Relaxed structures: InAs0.9375Sb0.0625/Al0.875Ga0.125Sb on InAs(001)

Each layer is strained to the substrate's lattice, and an alloy is one quasirandom cell.

A superlattice of the two layers (Al21As23Ga3In24Sb25), relaxed in r2SCAN:
96
Lattice="8.6069 0 0 0 8.6069 0 0 0 37.1147" pbc="T T T"
In 4.303 0.001 0.783
In 0.001 4.306 0.778
In 4.303 4.302 0.783
In 0 8.604 0.772
As 2.152 4.308 2.309
As 6.455 4.308 2.308
As 2.151 8.603 2.307
As 6.456 8.603 2.306
In 2.16 2.151 3.83
In 6.447 2.151 3.829
In 2.153 6.456 3.847
In 6.454 6.456 3.846
As 0 2.152 5.33
As 4.304 2.152 5.371
As 0 6.456 5.374
As 4.304 6.456 5.38
In 0 0.023 6.874
In 4.304 0.002 6.909
In 0 4.281 6.874
In 4.304 4.302 6.908
As 2.135 0.024 8.418
As 6.473 0.024 8.418
As 2.135 4.28 8.418
As 6.473 4.28 8.418
In 2.063 6.456 9.902
In 6.544 6.456 9.902
In 2.148 2.152 9.991
In 6.459 2.152 9.991
As 0 2.151 11.527
As 4.304 2.152 11.527
As 0 6.456 11.526
Sb 4.304 6.456 11.528
In 0 0.004 13.064
In 0 4.3 13.062
In 4.304 0.09 13.153
In 4.304 4.214 13.152
As 2.129 0.019 14.637
As 6.478 0.019 14.637
As 2.128 4.285 14.634
As 6.479 4.285 14.635
In 2.153 6.453 16.143
In 6.454 6.453 16.143
In 2.129 2.154 16.181
In 6.478 2.154 16.181
As 0 2.151 17.745
As 4.303 2.156 17.698
As 0.001 6.456 17.696
As 4.303 6.451 17.692
Al 4.303 -0.001 18.996
Al 0.001 4.313 19.007
Ga 4.303 4.304 19.028
Al 0.001 8.597 19.014
Sb 2.151 4.306 20.566
Sb 6.456 4.307 20.564
Sb 2.157 8.604 20.562
Sb 6.45 8.603 20.56
Al 2.155 2.149 22.12
Al 6.452 2.149 22.115
Al 2.157 6.458 22.121
Al 6.45 6.458 22.12
Sb 4.307 2.151 23.683
Sb 8.604 2.152 23.679
Sb 0 6.455 23.676
Sb 4.304 6.456 23.684
Al 4.306 4.305 25.242
Al 8.604 4.306 25.238
Al 4.306 8.605 25.244
Al 8.604 8.604 25.242
Sb 2.153 0.001 26.8
Sb 2.151 4.302 26.795
Sb 6.456 4.308 26.804
Sb 6.454 8.6 26.809
Al 2.153 2.155 28.359
Al 6.454 2.154 28.362
Al 2.152 6.452 28.354
Ga 6.451 6.451 28.359
Sb 0 2.151 29.916
Sb 4.303 2.158 29.921
Sb 4.308 6.449 29.913
Sb 8.6 6.455 29.904
Al 4.307 -0.001 31.473
Ga 4.306 4.306 31.47
Al 8.603 4.306 31.467
Al 8.604 8.603 31.47
Sb 2.157 4.308 33.019
Sb 6.448 4.305 33.024
Sb 2.152 8.602 33.027
Sb 6.455 8.606 33.033
Al 2.155 2.154 34.583
Al 6.452 2.154 34.589
Al 2.162 6.453 34.592
Al 6.445 6.453 34.594
Sb 0.002 2.155 36.126
Sb 4.302 2.152 36.129
Sb 0 6.451 36.121
Sb 4.303 6.455 36.14
